Relaxed crystal structures

PbHf(PO4)2 (C2/m), relaxed in r2SCAN+rVV10:
{"group": "C2/m", "cell": {"a": 8.285, "b": 5.33, "c": 7.515, "beta": 92.32}, "sites": [["Pb", "2a", 0, 0, 0], ["Hf", "2c", 0, 0, 0.5], ["P", "4i", 0.3645, 0, 0.7278], ["O", "4i", 0.2365, 0, 0.5748], ["O", "4i", 0.3004, 0, 0.9125], ["O", "8j", 0.0289, 0.2635, 0.299]]}

P2O5 (P321), relaxed in r2SCAN+rVV10:
{"group": "P321", "cell": {"a": 4.636, "c": 4.653}, "sites": [["P", "2d", "1/3", "2/3", 0.1454], ["O", "2d", "1/3", "2/3", 0.4544], ["O", "3e", 0.3883, 0, 0]]}

P2O5 (R-3m), relaxed in r2SCAN+rVV10:
{"group": "R-3m", "cell": {"a": 4.88, "c": 11.26}, "sites": [["P", "6c", 0, 0, 0.2258], ["O", "6c", 0, 0, 0.3547], ["O", "9d", 0.5, 0, 0.5]]}

PO2 (Pmn21), relaxed in r2SCAN+rVV10:
{"group": "Pmn2_1", "cell": {"a": 4.886, "b": 4.835, "c": 7.242}, "sites": [["P", "2a", 0, -0.3095, 0.115], ["P", "2a", 0, 0.0298, 0.7779], ["O", "2a", 0, -0.0207, -0.0069], ["O", "2a", 0, -0.2159, 0.6617], ["O", "4b", 0.2482, -0.2303, 0.2566]]}

PO2 (Cm), relaxed in r2SCAN:
{"group": "Cm", "cell": {"a": 7.705, "b": 4.895, "c": 4.737, "beta": 120.46}, "sites": [["P", "2a", -0.225, 0, -0.007], ["P", "2a", 0.2217, 0, 0.3205], ["O", "2a", -0.0035, 0, 0.0231], ["O", "2a", 0.2471, 0, 0.6481], ["O", "4b", -0.1766, 0.247, 0.2623]]}

PO2 (Cmc21), relaxed in r2SCAN+rVV10:
{"group": "Cmc2_1", "cell": {"a": 4.884, "b": 7.621, "c": 8.223}, "sites": [["P", "4a", 0, -0.4131, -0.0035], ["P", "4a", 0, -0.067, 0.1579], ["O", "4a", 0, -0.1978, 0.0074], ["O", "4a", 0, -0.1494, 0.3187], ["O", "8b", 0.248, -0.4442, 0.1311]]}

P2O5 (Cm), relaxed in r2SCAN+rVV10:
{"group": "Cm", "cell": {"a": 7.855, "b": 4.957, "c": 4.665, "beta": 118.78}, "sites": [["P", "2a", -0.0034, 0, 0.198], ["P", "2a", -0.4308, 0, -0.1088], ["O", "2a", -0.2108, 0, 0.1786], ["O", "2a", 0.1586, 0, 0.5247], ["O", "2a", -0.4618, 0, -0.4404], ["O", "4b", -0.0199, 0.2463, -0.0281]]}

P2O5 (C2), relaxed in r2SCAN+rVV10:
{"group": "C2", "cell": {"a": 8.257, "b": 4.429, "c": 5.515, "beta": 123.96}, "sites": [["P", "4c", 0.2125, -0.103, 0.1358], ["O", "4c", 0.307, -0.2502, 0.4156], ["O", "4c", 0.323, 0.1835, 0.1249], ["O", "2a", 0, 0.0296, 0]]}

HfP2 (Pnma), relaxed in r2SCAN+rVV10:
{"group": "Pnma", "cell": {"a": 6.456, "b": 3.496, "c": 8.652}, "sites": [["Hf", "4c", 0.2208, 0.25, 0.3365], ["P", "4c", 0.0931, 0.25, 0.644], ["P", "4c", 0.1092, 0.25, 0.0393]]}
